Relaxed structures: Pna21 CdP2(100) on P63mc ZnO(11-20)

1 cell of CdP2(100) on 1 of ZnO(11-20), with [001] along [0001]; the film is strained by +3.6% and +0.6% in the plane and −1.7% along its normal. The learned potential PET-MAD placed the film on the substrate, for up to three pairs of terminations. DFT then relaxed up to 6 Å on each side of the interface, with the rest of the substrate held and the rest of the film rigid, and the same atoms of each slab alone.

The strained slab of Pna21 CdP2(100) alone (8 Cd and 16 P atoms), relaxed in r2SCAN+rVV10:
24
Lattice="5.2019 0 0 0 5.5981 0 0 0 30.72" pbc="T T F"
P 0.011 4.628 6.699
Cd 1.705 0.919 7.038
P 1.115 3.214 7.943
P 3.821 5.597 8.162
P 2.74 4.042 9.232
Cd 4.515 2.176 9.519
Cd 1.921 4.951 11.46
P 0.156 1.265 11.744
P 1.169 2.833 12.848
P 3.768 0.361 12.995
P 2.756 1.926 14.1
Cd 4.52 3.843 14.381
Cd 1.922 1.036 16.338
P 0.152 4.724 16.62
P 1.17 3.156 17.718
P 3.772 0.031 17.874
P 2.754 4.061 18.973
Cd 4.524 2.148 19.253
Cd 1.907 4.984 21.176
P 0.14 1.24 21.471
P 1.213 2.81 22.522
P 3.707 0.435 22.759
Cd 4.311 3.735 23.641
P 2.604 1.859 23.988
